Relaxed structures from a DFT study of Si on Al's site at the threading screw (c-type) dislocation in AlN (P63mc)

They can include metastable forms and reference structures, such as a clean host or a free molecule. Learned potentials proposed many of the starting structures, and made any amorphous part.

The defect in the dipole's cell (Al335N336Si, charge +1), relaxed in r2SCAN:
672
Lattice="17.0646 -18.8737 2.4891 20.2065 18.8737 -2.4891 0 0 9.9566" pbc="T T T"
N 26.639 11.685 -1.419
N 17.373 11.669 -1.332
N 15.845 14.315 -1.323
N 20.452 11.694 -1.207
N 23.547 11.695 -1.237
N 18.898 14.406 -1.098
Al 14.228 9.879 -1.028
N 21.996 14.405 -1.049
Al 26.667 9.884 -0.874
Al 15.802 7.216 -0.829
Al 17.35 9.877 -0.768
Al 15.791 12.527 -0.824
N 20.434 17.108 -0.785
Al 18.901 7.186 -0.651
Al 25.114 7.192 -0.747
Al 20.451 9.886 -0.656
Al 23.558 9.889 -0.692
Al 25.114 12.58 -0.677
Al 17.351 4.5 -0.562
Al 22.008 7.189 -0.624
Al 18.893 12.58 -0.624
Al 22.003 12.583 -0.575
Al 20.456 4.494 -0.471
Al 23.572 4.492 -0.524
Al 17.326 15.258 -0.509
Al 20.444 15.273 -0.386
Al 18.908 1.805 -0.237
Al 22.02 1.803 -0.228
N 4.909 4.505 -0.11
N 31.211 1.859 0.041
Al 1.799 0.884 0.093
Al 4.894 0.883 0.089
N 7.977 4.612 0.092
Al 14.123 -0.924 0.194
Al 7.937 0.927 0.246
Al 35.963 0.878 0.152
N 9.333 2.071 0.167
N 32.837 4.519 0.228
Al 26.566 -0.928 0.287
Al 32.785 0.961 0.315
N 9.597 7.203 0.397
Al 15.771 -3.579 0.49
Al 25.076 -3.601 0.517
Al 6.451 3.595 0.478
N 11.153 9.887 0.54
N 11.065 -4.497 0.598
N 11.159 4.499 0.583
N 29.767 -4.516 0.665
Al 29.691 -1.531 0.717
Al 11.064 1.498 0.668
N 29.717 4.504 0.694
Al 12.667 -3.526 0.821
Al 7.977 6.346 0.803
N 12.71 7.201 0.754
Al 26.594 -6.357 0.886
Al 28.058 -3.792 0.939
Al 31.318 3.548 0.923
Al 9.447 3.768 0.877
N 28.188 7.193 0.883
N 14.257 9.898 0.874
N 12.876 1.957 1.034
N 26.63 9.879 1.025
N 7.972 -4.483 1.053
N 31.508 -1.961 1.06
N 26.626 4.484 1.126
N 14.284 4.55 1.091
N 15.818 7.209 1.072
N 25.084 7.187 1.149
N 17.357 9.905 1.13
N 15.789 12.615 1.07
Al 11.13 -6.28 1.177
N 9.556 -1.735 1.219
Al 11.118 6.299 1.162
N 18.902 7.184 1.249
N 20.446 9.899 1.244
N 23.538 9.897 1.208
N 25.084 12.597 1.225
Al 9.571 -8.984 1.32
Al 29.73 -6.315 1.266
N 4.893 -4.474 1.345
N 28.209 1.729 1.27
N 17.351 4.471 1.338
Al 29.78 6.292 1.287
N 21.995 7.185 1.278
Al 12.671 8.992 1.313
N 18.892 12.617 1.275
N 21.988 12.605 1.325
N 20.448 4.471 1.431
N 23.547 4.474 1.379
N 17.31 15.323 1.381
Al 8.013 -6.296 1.55
Al 9.561 -3.615 1.508
N 6.42 -1.774 1.526
Al 28.22 8.987 1.467
Al 14.214 11.683 1.471
N 20.426 15.305 1.511
Al 31.319 -3.699 1.577
N 34.391 -1.752 1.638
N 15.776 1.745 1.573
N 25.077 1.773 1.563
Al 28.213 3.621 1.578
Al 12.706 3.677 1.553
Al 14.237 6.34 1.569
Al 26.662 6.3 1.638
Al 15.785 9.003 1.617
N 3.337 -1.769 1.67
N 18.888 1.765 1.664
N 21.994 1.767 1.674
Al 25.102 8.985 1.716
Al 17.327 11.694 1.744
Al 26.648 11.655 1.664
Al 15.712 14.409 1.724
Al 17.336 6.293 1.808
Al 18.89 8.989 1.796
Al 21.997 8.99 1.831
Al 23.548 11.685 1.84
Al 6.462 -3.608 1.914
Al 15.776 3.603 1.909
Al 20.445 6.291 1.908
Al 23.553 6.294 1.859
Al 20.437 11.69 1.868
N 17.31 -0.933 1.986
N 20.435 -0.927 1.977
N 23.54 -0.933 2.011
N 1.787 0.923 1.994
N 4.893 0.93 1.995
N 35.939 0.924 2.045
Al 25.109 3.609 1.96
Al 18.857 14.391 1.974
Al 21.987 14.38 2.027
Al 3.35 -3.6 2.076
N 14.1 -0.978 2.114
N 7.94 0.941 2.111
Al 18.888 3.597 2.07
Al 21.998 3.598 2.085
Al 32.765 -0.965 2.238
Al 7.876 -0.886 2.22
N 26.572 -0.931 2.153
Al 10.666 -0.716 2.2
Al 29.349 0.739 2.238
Al 14.143 0.943 2.181
N 32.756 0.958 2.212
N 18.862 -14.377 2.332
N 18.877 -3.612 2.255
N 21.991 -3.613 2.274
Al 4.885 -0.911 2.336
Al 17.322 0.907 2.33
Al 26.531 0.897 2.264
Al 20.402 17.066 2.277
N 15.739 -14.376 2.426
N 20.432 -6.296 2.435
N 15.756 -3.619 2.386
N 25.099 -3.619 2.424
Al 1.789 -0.91 2.381
Al 35.939 -0.916 2.393
Al 20.436 0.907 2.363
Al 23.531 0.908 2.353
N 10.973 1 2.43
N 6.468 3.621 2.384
N 17.311 -11.689 2.514
N 20.423 -11.68 2.482
N 18.873 -8.99 2.517
N 21.98 -8.979 2.55
N 17.32 -6.299 2.489
N 23.546 -6.303 2.533
N 29.596 -1.007 2.478
N 23.52 -11.649 2.601
N 15.766 -8.999 2.631
N 14.201 -11.671 2.695
N 25.099 -8.998 2.731
N 14.208 -6.337 2.689
N 12.637 -3.68 2.726
Al 15.746 -1.768 2.724
Al 18.876 -1.783 2.66
Al 21.984 -1.784 2.678
Al 3.347 1.781 2.675
N 9.551 3.697 2.737
N 8.023 6.327 2.703
N 26.644 -6.326 2.788
N 28.158 -3.692 2.799
Al 25.059 -1.787 2.805
Al 6.43 1.785 2.772
Al 34.393 1.766 2.805
N 31.289 3.677 2.828
Al 17.316 -15.293 2.879
Al 20.418 -15.295 2.855
N 12.641 -8.988 2.886
Al 20.431 -4.479 2.909
Al 18.874 -12.596 3.032
N 11.076 -11.674 3
Al 17.331 -4.478 2.963
Al 23.53 -4.486 2.995
Al 28.064 -1.854 3.032
Al 9.49 1.851 3.043
Al 4.904 4.485 2.965
Al 14.214 -15.287 3.057
Al 15.773 -12.592 3.137
Al 21.968 -12.588 3.077
Al 17.333 -9.897 3.143
Al 20.426 -9.888 3.105
Al 18.882 -7.184 3.067
Al 21.975 -7.179 3.094
N 11.082 -6.298 3.079
N 11.159 6.278 3.062
Al 23.512 -9.873 3.22
N 9.532 -8.986 3.218
Al 15.791 -7.201 3.191
N 29.767 -6.287 3.167
Al 14.243 -4.535 3.173
Al 7.975 4.522 3.223
N 29.737 6.304 3.189
N 12.711 8.975 3.213
Al 14.231 -9.882 3.326
Al 25.066 -7.203 3.276
Al 26.59 -4.527 3.288
Al 12.726 -1.956 3.311
Al 32.894 4.543 3.264
Al 12.673 -12.571 3.386
N 9.417 -3.722 3.378
Al 31.381 1.963 3.422
N 28.19 8.993 3.367
N 14.267 11.681 3.368
Al 26.63 -9.883 3.471
Al 12.678 -7.195 3.476
N 7.951 -6.327 3.45
N 31.235 -3.521 3.461
N 12.674 3.524 3.45
N 28.085 3.715 3.451
N 14.252 6.273 3.464
N 26.612 6.328 3.54
Al 9.566 7.192 3.467
N 15.809 8.979 3.514
Al 11.122 -9.887 3.625
Al 28.178 -7.198 3.582
N 25.079 8.995 3.617
Al 11.126 9.89 3.619
N 17.363 11.689 3.639
N 26.63 11.673 3.565
N 15.836 14.409 3.614
Al 11.098 -4.507 3.663
Al 11.075 4.495 3.68
N 17.352 6.268 3.706
N 18.904 8.978 3.694
N 21.994 8.986 3.733
N 23.542 11.701 3.741
Al 9.564 -7.202 3.836
Al 29.681 -4.512 3.752
N 6.417 -3.576 3.823
N 10.959 -1.375 3.795
N 15.792 3.561 3.799
Al 29.749 4.521 3.758
N 20.448 6.272 3.808
N 23.538 6.276 3.761
Al 12.664 7.188 3.844
N 20.447 11.699 3.77
Al 30.76 -1.715 3.945
N 29.629 1.336 3.868
N 25.083 3.57 3.87
N 18.891 14.422 3.879
N 21.996 14.408 3.929
N 3.323 -3.572 3.975
N 18.893 3.57 3.968
N 21.991 3.568 3.985
Al 28.215 7.209 3.953
Al 14.227 9.883 3.954
N 7.892 -0.869 4.068
N 14.136 0.865 4.096
N 26.572 0.862 4.114
Al 14.203 4.486 4.144
Al 15.778 7.189 4.148
Al 26.659 9.88 4.108
Al 15.788 12.58 4.124
Al 7.961 -4.591 4.169
Al 9.28 -2.052 4.203
N 4.862 -0.879 4.235
N 32.566 -0.93 4.159
N 17.32 0.874 4.223
Al 26.615 4.589 4.238
Al 25.091 7.218 4.233
Al 17.338 9.883 4.203
N 20.444 17.109 4.179
N 1.758 -0.883 4.28
N 35.87 -0.894 4.291
N 20.439 0.877 4.262
N 23.536 0.871 4.253
Al 12.475 1.766 4.254
Al 27.948 2.049 4.262
Al 18.887 7.186 4.324
Al 20.443 9.889 4.32
Al 23.549 9.897 4.286
Al 25.112 12.584 4.301
Al 4.891 -4.501 4.423
Al 17.32 4.49 4.413
Al 21.995 7.193 4.355
Al 18.889 12.587 4.351
Al 22 12.587 4.403
Al 20.439 4.494 4.507
Al 23.545 4.499 4.458
Al 17.334 15.274 4.47
N 15.815 -1.824 4.619
N 18.91 -1.811 4.56
N 22.037 -1.81 4.58
N 3.364 1.805 4.575
Al 15.717 1.8 4.593
Al 20.451 15.277 4.589
Al 6.42 -1.808 4.662
N 25.209 -1.806 4.708
Al 34.236 -1.8 4.65
N 6.505 1.806 4.673
Al 18.872 1.803 4.734
Al 25.081 1.803 4.698
N 34.405 1.792 4.698
N 17.305 -15.264 4.779
N 20.42 -15.264 4.755
N 20.456 -4.497 4.81
Al 3.326 -1.808 4.752
Al 21.989 1.803 4.756
N 18.874 -12.58 4.932
N 17.34 -4.506 4.863
N 23.587 -4.496 4.899
N 28.494 -1.834 4.913
N 9.687 1.855 4.899
N 4.931 4.495 4.868
N 14.191 -15.264 4.952
N 15.758 -12.578 5.037
N 21.984 -12.571 4.978
N 17.329 -9.897 5.043
N 20.437 -9.883 5.006
N 18.889 -7.194 4.968
N 22.003 -7.185 4.996
N 23.545 -9.874 5.119
N 15.79 -7.225 5.09
N 14.27 -4.611 5.069
N 12.914 -2.07 5.143
Al 17.359 -0.885 5.058
Al 20.463 -0.887 5.054
Al 23.593 -0.884 5.096
Al 1.806 0.882 5.07
Al 4.925 0.879 5.077
Al 35.972 0.876 5.112
N 8.052 4.512 5.113
Al 17.306 -17.092 5.184
N 14.21 -9.875 5.224
N 25.12 -7.196 5.174
N 26.721 -4.499 5.181
Al 14.313 -0.928 5.22
Al 26.83 -0.912 5.208
Al 8.119 0.921 5.176
N 32.904 4.614 5.159
N 12.651 -12.536 5.277
Al 18.899 -3.579 5.334
Al 32.905 0.857 5.28
N 31.554 2.062 5.271
Al 18.871 -14.395 5.41
N 26.671 -9.886 5.369
N 12.649 -7.201 5.378
Al 22.007 -3.58 5.351
N 9.609 7.189 5.365
Al 15.771 -14.394 5.509
N 11.09 -9.884 5.525
N 28.247 -7.191 5.481
Al 20.44 -6.277 5.514
Al 15.798 -3.595 5.452
Al 25.122 -3.58 5.519
Al 6.473 3.577 5.471
N 11.155 9.874 5.518
Al 17.332 -11.696 5.592
Al 20.425 -11.688 5.56
Al 18.885 -8.985 5.594
Al 21.978 -8.976 5.63
Al 17.345 -6.285 5.563
Al 23.544 -6.279 5.615
N 11.087 -4.497 5.563
Al 11.183 -1.498 5.646
N 11.178 4.496 5.573
Al 23.513 -11.671 5.689
Al 15.798 -8.999 5.711
N 9.535 -7.196 5.737
N 29.856 -4.469 5.663
Al 29.821 1.506 5.742
N 29.734 4.501 5.661
N 12.706 7.185 5.74
Al 14.236 -11.669 5.768
Al 25.083 -8.987 5.81
Al 14.27 -6.344 5.782
Al 9.577 3.525 5.798
Al 8.016 6.29 5.774
Al 26.65 -6.291 5.861
Al 12.801 -3.767 5.854
Al 28.248 -3.525 5.876
N 28.187 7.209 5.854
N 14.261 9.876 5.852
Al 12.679 -8.989 5.964
N 9.369 -1.956 6.015
Al 31.444 3.776 5.954
N 14.272 4.482 6.027
N 15.813 7.184 6.044
N 26.642 9.902 6.007
N 15.847 12.534 6.023
Al 11.125 -11.672 6.086
Al 11.129 -6.296 6.142
N 7.96 -4.548 6.074
N 28.02 1.957 6.077
N 26.614 4.551 6.143
N 25.08 7.21 6.133
N 17.37 9.872 6.103
N 12.688 1.734 6.191
Al 11.114 6.278 6.151
N 18.907 7.174 6.225
N 20.453 9.892 6.222
N 23.542 9.905 6.187
N 25.099 12.609 6.201
Al 9.572 -8.986 6.295
Al 29.751 -6.273 6.259
N 4.891 -4.468 6.323
N 17.351 4.472 6.316
Al 29.777 6.309 6.254
N 21.998 7.183 6.256
Al 12.674 8.978 6.291
N 18.913 12.597 6.253
N 22.002 12.605 6.303
N 20.454 4.468 6.409
N 23.55 4.47 6.358
Al 28.227 9.001 6.445
Al 14.237 11.659 6.435
N 17.376 15.296 6.369
Al 9.54 -3.675 6.534
N 15.824 1.772 6.498
Al 12.683 3.615 6.483
Al 14.232 6.294 6.523
N 20.462 15.304 6.488
Al 8.007 -6.337 6.552
Al 31.363 -3.564 6.601
N 6.468 -1.746 6.558
N 34.384 -1.698 6.611
N 25.125 1.742 6.595
N 18.907 1.767 6.636
Al 28.186 3.682 6.611
Al 26.657 6.343 6.639
Al 15.788 8.981 6.589
Al 26.673 11.689 6.642
N 3.352 -1.765 6.653
N 31.599 -1.649 6.654
N 22.014 1.763 6.658
Al 25.108 9.005 6.699
Al 17.361 11.645 6.722
Al 15.845 14.26 6.737
Al 17.339 6.29 6.785
Al 23.558 6.294 6.837
Al 18.901 8.974 6.774
Al 22.005 8.988 6.81
Al 20.456 11.68 6.848
Al 23.563 11.691 6.818
Al 6.469 -3.603 6.892
Al 15.782 3.606 6.886
Al 25.117 3.603 6.94
Al 20.45 6.287 6.886
N 17.357 -0.932 6.964
N 20.467 -0.928 6.954
N 23.597 -0.937 6.989
N 1.812 0.924 6.971
N 4.935 0.931 6.972
N 35.988 0.938 7.018
Al 18.894 3.597 7.044
Al 18.913 14.365 6.958
Al 22.015 14.378 7.006
N 17.306 -17.071 7.083
Al 3.356 -3.598 7.057
N 26.825 -0.995 7.118
N 14.308 -0.943 7.085
N 8.144 0.976 7.096
Al 22.006 3.595 7.066
N 18.895 -3.613 7.235
N 22.011 -3.616 7.25
Al 8.104 -0.945 7.164
Al 11.579 0.717 7.175
N 32.974 0.841 7.162
Al 14.369 0.884 7.194
Al 26.742 0.935 7.207
N 18.872 -14.381 7.31
Al 4.923 -0.909 7.317
Si 33.029 -0.87 7.349
Al 30.289 -0.637 7.333
Al 17.361 0.909 7.304
Al 20.456 0.906 7.341
Al 23.569 0.905 7.337
Al 20.478 17.064 7.271
N 15.755 -14.376 7.409
N 20.441 -6.299 7.414
N 15.78 -3.621 7.357
N 25.131 -3.622 7.41
N 11.275 -0.999 7.407
Al 1.81 -0.908 7.356
Al 36.005 -0.888 7.371
N 6.488 3.616 7.367
N 17.321 -11.687 7.492
N 20.433 -11.686 7.461
N 18.88 -8.992 7.495
N 21.99 -8.988 7.529
N 17.331 -6.301 7.464
N 23.556 -6.302 7.513
N 29.898 1.06 7.534
N 23.544 -11.68 7.585
N 15.776 -8.99 7.61
Al 18.905 -1.783 7.641
Al 3.374 1.782 7.649
N 14.223 -11.642 7.667
N 25.105 -9.005 7.706
N 14.225 -6.324 7.682
N 26.663 -6.341 7.749
N 12.696 -3.696 7.714
Al 15.819 -1.786 7.744
Al 22.015 -1.786 7.651
Al 25.149 -1.775 7.735
Al 6.501 1.767 7.707
N 9.607 3.678 7.704
N 8.034 6.333 7.665
Al 20.431 -15.298 7.832
N 28.245 -3.68 7.775
Al 34.473 1.784 7.811
N 31.348 3.706 7.816
Al 17.325 -15.297 7.857
N 12.646 -8.979 7.864
Al 17.346 -4.484 7.938
Al 20.445 -4.481 7.887
Al 4.915 4.476 7.946
Al 14.22 -15.288 8.008
Al 18.881 -12.598 8.01
N 11.089 -11.662 7.989
Al 18.889 -7.186 8.046
N 11.087 -6.274 8.044
Al 23.546 -4.483 7.978
Al 12.757 -1.85 8.018
Al 15.781 -12.588 8.111
Al 21.979 -12.598 8.058
Al 17.338 -9.895 8.122
Al 20.431 -9.892 8.083
Al 21.984 -7.184 8.073
N 11.162 6.296 8.053
Al 23.524 -9.892 8.195
N 9.537 -8.967 8.196
Al 15.803 -7.196 8.178
Al 25.077 -7.208 8.244
N 29.778 -6.32 8.155
Al 14.273 -4.52 8.2
Al 26.631 -4.542 8.214
Al 31.381 1.89 8.151
Al 8.002 4.533 8.152
N 29.739 6.284 8.154
N 12.711 8.98 8.191
Al 14.241 -9.865 8.306
Al 9.519 1.955 8.29
Al 32.924 4.535 8.294
N 28.194 8.983 8.346
N 14.264 11.67 8.337
Al 12.711 -12.521 8.37
Al 26.632 -9.898 8.445
Al 12.683 -7.185 8.449
N 7.993 -6.269 8.447
N 9.572 -3.522 8.432
Al 28.159 -1.956 8.355
N 12.826 3.721 8.353
N 14.292 6.326 8.424
N 31.431 -3.778 8.463
N 28.222 3.529 8.509
N 26.649 6.276 8.534
Al 9.565 7.19 8.451
N 15.82 8.992 8.49
Al 11.125 -9.872 8.606
Al 28.183 -7.211 8.561
Al 11.146 4.506 8.639
N 25.093 8.983 8.597
Al 11.118 9.874 8.597
Al 11.172 -4.492 8.66
Al 29.762 -4.544 8.723
N 17.365 6.276 8.688
N 23.551 6.268 8.736
N 18.914 8.974 8.676
N 22.002 8.981 8.711
Al 9.583 -7.183 8.826
N 6.453 -3.561 8.784
N 11.284 1.374 8.772
N 15.824 3.574 8.796
N 25.109 3.559 8.832
Al 29.811 4.51 8.758
N 20.459 6.27 8.787
Al 12.679 7.199 8.81
N 29.889 -1.346 8.864
N 18.914 3.57 8.944
Al 28.229 7.196 8.941
N 3.352 -3.57 8.955
N 14.348 0.867 9.041
N 22.01 3.569 8.965
Al 8.044 -4.483 9.127
N 8.112 -0.865 9.079
N 33.009 -0.902 9.078
N 26.754 0.849 9.12
Al 14.283 4.59 9.143
Al 31.576 -2.072 9.174
Al 9.778 -1.765 9.237
N 4.928 -0.876 9.21
N 17.374 0.875 9.204
N 20.465 0.877 9.24
N 23.58 0.872 9.23
Al 12.963 2.052 9.178
Al 26.686 4.492 9.199
N 1.811 -0.88 9.255
N 35.998 -0.878 9.261
Al 28.402 1.766 9.277
Al 4.927 -4.49 9.398
N 18.876 -1.81 9.542
N 3.344 1.81 9.549
Al 6.532 -1.801 9.578
N 15.736 -1.809 9.646
N 21.991 -1.814 9.55
N 25.081 -1.827 9.631
N 6.434 1.823 9.603
Al 15.821 1.806 9.633
Al 25.169 1.8 9.616
N 20.431 -15.264 9.732
Al 3.379 -1.806 9.724
Al 34.474 -1.836 9.711
N 34.372 1.806 9.709
N 17.318 -15.261 9.758
N 17.312 -4.498 9.841
N 20.434 -4.499 9.788
N 14.199 -15.267 9.914
N 18.874 -12.577 9.91
N 18.875 -7.191 9.947
N 23.545 -4.511 9.876
N 12.552 -1.856 9.875
N 15.759 -12.574 10.012
N 21.985 -12.579 9.958
N 17.32 -9.888 10.022
N 20.43 -9.886 9.984
N 21.986 -7.192 9.972
Al 17.319 -0.882 10.047
Al 20.434 -0.886 10.032
N 23.534 -9.886 10.093
N 15.765 -7.196 10.075
N 25.084 -7.236 10.144
N 26.601 -4.627 10.108
N 14.19 -4.514 10.091
Al 23.53 -0.887 10.06
Al 17.339 -17.085 10.167
N 14.207 -9.87 10.205
N 27.956 -2.089 10.2
N 12.665 -12.545 10.27
N 26.663 -9.894 10.348
N 12.634 -7.192 10.347
Al 18.878 -3.578 10.312
Al 21.981 -3.582 10.329
Al 18.88 -14.392 10.388
Al 15.778 -14.389 10.479
Al 20.426 -11.689 10.538
N 11.089 -9.883 10.503
N 28.217 -7.215 10.465
Al 17.331 -6.277 10.546
Al 20.428 -6.278 10.492
Al 17.331 -11.691 10.569
Al 18.879 -8.983 10.573
Al 21.972 -8.98 10.605
Al 23.525 -6.291 10.587
Al 23.515 -11.678 10.658
Al 15.787 -8.982 10.691
N 9.538 -7.189 10.724
Al 14.243 -11.664 10.755
Al 25.067 -9.009 10.786
Al 14.228 -6.291 10.754
Al 12.676 -8.979 10.942
Al 11.126 -11.675 11.058
N 17.295 -17.065 12.068
